Relaxed surfaces of AuRu3Ag4S8O32 (P-1)

Miller indices refer to the conventional cell with roughly a = 9.5 Å, b = 9.8 Å, c = 7.4 Å, alpha = 85.0°, beta = 88.0°, gamma = 65.0°. A slab's termination, or an adsorbate's site, needn't be the most stable one. Unless it was free, the lattice is the bulk crystal's, which may come from another functional.

A (001) slab (8 Ag, 2 Au, 64 O, 6 Ru and 16 S atoms, net moment 10 μB), relaxed in r2SCAN with the first 38 atoms held:
96
Lattice="9.5531 0 0 3.9036 8.8176 0 0 0 29.2047" pbc="T T F"
O 10.22 3.827 11.457
O 6.331 6.302 12.199
O 11.207 6.259 12.319
O 4.55 1.879 12.376
O 3.313 3.977 12.378
S 11.392 7.756 12.435
O 10.006 8.393 12.429
S 4.704 3.373 12.459
O 8.044 4.224 12.491
S 6.681 7.753 12.463
O 5.385 8.476 12.598
S 9.444 3.583 12.708
O 9.209 2.157 12.871
O 5.29 3.734 13.717
O 7.445 7.871 13.681
O 12.011 8.066 13.698
O 9.987 4.209 13.895
Ag 0.48 0.693 14.602
Ag 5.257 0.693 14.602
Ag 2.432 5.102 14.602
Ag 7.208 5.102 14.602
O 4.43 5.995 15.31
O 2.405 2.138 15.507
O 6.971 2.333 15.523
O 9.127 6.47 15.487
O 5.208 8.047 16.334
S 4.973 6.621 16.496
O 9.032 1.728 16.607
S 7.736 2.451 16.742
O 6.373 5.98 16.714
S 9.713 6.831 16.745
O 4.411 1.811 16.776
S 3.025 2.447 16.77
O 11.104 6.227 16.827
O 9.866 8.325 16.829
O 3.21 3.945 16.886
O 8.086 3.902 17.005
O 4.197 6.377 17.747
Ag 5.117 0.555 7.549
Ag 6.885 4.644 7.509
O 4.504 5.213 7.965
O 2.266 1.699 8.073
O 6.739 2.192 8.084
O 8.84 6.13 8.087
O 4.637 7.554 8.662
S 4.726 6.17 9.036
O 8.77 1.405 9.124
S 7.532 2.157 9.331
S 9.472 6.471 9.343
S 2.755 2.091 9.356
O 10.846 5.874 9.404
O 9.618 7.979 9.415
O 4.195 1.538 9.465
O 2.863 3.578 9.475
O 6.215 5.92 9.467
O 7.896 3.596 9.647
O 3.932 5.933 10.297
O 6.784 1.645 10.504
O 2.042 1.609 10.553
O 8.753 6.06 10.572
Au 0.354 0.444 10.813
Ru 5.136 0.524 10.921
Ru 2.294 4.909 10.885
Ru 7.095 4.965 10.93
O 7.396 8.229 11.241
O 12.077 8.183 11.204
O 5.449 3.817 11.251
O 8.96 6.407 17.95
O 2.353 2.019 18.012
O 7.036 1.962 17.975
Au 0.763 0.789 18.329
Ru 2.545 5.27 18.277
Ru 7.331 5.276 18.311
Ru 5.424 0.887 18.37
O 12.512 8.542 18.604
O 5.686 4.186 18.672
O 10.466 4.162 18.882
O 7.752 8.662 18.937
O 6.584 6.677 19.533
O 11.363 6.672 19.547
O 3.518 4.299 19.746
O 4.859 2.249 19.8
S 11.745 8.12 19.791
O 6.593 0.106 19.881
S 4.947 3.743 19.886
O 8.284 4.566 19.874
S 9.683 4.048 20.156
S 7.48 7.749 20.151
O 9.436 2.627 20.465
O 8.652 7.213 20.749
Ag 1.301 1.144 20.924
O 12.475 8.176 21.048
O 6.639 8.468 21.12
O 5.436 4.173 21.156
O 10.281 4.738 21.276
Ag 2.815 5.736 21.661

A (101) slab (8 Ag, 2 Au, 64 O, 6 Ru and 16 S atoms, net moment 10 μB), relaxed in r2SCAN with the first 40 atoms held:
96
Lattice="9.6431 0 0 -3.4531 11.3832 0 0 0 25.863" pbc="T T F"
O 0.458 0.07 10.994
O 5.275 0.069 11.008
O -2.318 8.652 11.019
S 1.092 8.268 11.232
S 5.897 8.244 11.257
O 2.56 8.643 11.258
Ag 0.414 4.74 11.431
Ag 5.236 4.74 11.431
Ru -1.312 10.432 11.431
Ru 3.509 10.432 11.431
O 7.911 0.838 11.604
S -0.263 1.213 11.63
S 4.574 1.237 11.605
O 3.146 0.829 11.843
O 0.37 9.411 11.869
O 5.197 9.412 11.855
O 0.955 7.057 12.089
O 5.907 7.144 12.304
O 5.142 1.757 12.815
O 6.861 4.085 12.921
O 2.514 4.434 12.883
O 0.154 1.509 12.98
O -1.785 10.459 13.411
O 3.251 10.58 13.389
O -0.591 4.841 13.622
O -1.127 8.16 13.779
O 4.492 5.326 13.934
S 7.653 4.671 13.981
O 3.77 8.273 13.999
S 3.049 4.918 14.13
Ag 2.348 1.419 14.268
Ag 7.169 1.419 14.268
Au 0.621 7.111 14.268
Ru 5.443 7.111 14.268
S -1.806 9.303 14.406
O 7.116 5.948 14.536
O 6.393 8.895 14.602
S 3.232 9.55 14.554
O 2.369 6.061 14.757
O 1.833 9.381 14.913
O -1.384 11.02 7.223
O 3.246 11.014 7.22
O 7.984 3.58 7.806
O 7.095 5.83 7.949
O 3.523 3.479 8.009
O 3.058 5.855 7.975
O 1.252 4.296 8.147
O 4.02 0.661 8.203
O 8.748 0.468 8.279
Au 0.116 2.443 8.277
S 7.324 0.118 8.405
S 2.577 0.211 8.421
S 2.637 4.61 8.609
Ru 4.973 2.357 8.664
S 7.372 4.606 8.701
Ag 3.295 7.972 8.742
Ag -1.407 7.532 8.929
O 6.643 1.301 9.042
O 1.852 1.368 8.981
O 6.008 4.028 9.169
O 3.805 10.342 9.458
O -0.826 10.485 9.493
O 8.139 4.88 9.91
O 0.693 7.98 9.866
O 5.343 7.707 10.042
O 2.762 4.61 10.06
O 4.547 2.374 10.591
O -0.143 2.405 10.801
O 7.648 3.601 15.146
O 3.05 3.739 15.098
O 4 10.121 15.639
O 4.838 1.559 15.708
O -1.291 9.788 15.671
O 9.093 1.182 15.801
O 5.033 7.062 16.231
O 1.51 2.18 16.535
O 0.892 4.853 16.489
O 0.321 7.209 16.497
O 5.679 4.741 16.606
Ag 0.792 9.832 16.933
Ag 5.938 9.994 16.878
S 0.144 1.641 16.988
Ru 2.55 3.852 17.031
S 4.97 1.678 17.147
Ru 7.417 3.805 17.065
O -1.301 5.567 17.152
S 0.177 5.928 17.263
S 5.023 5.925 17.252
O 6.381 2.184 17.504
O 3.582 5.54 17.468
O 4.026 2.709 17.74
O -0.569 2.801 17.655
O 4.801 0.438 17.888
O 0.362 0.585 17.968
O 5.63 6.37 18.461
O 0.611 6.046 18.617
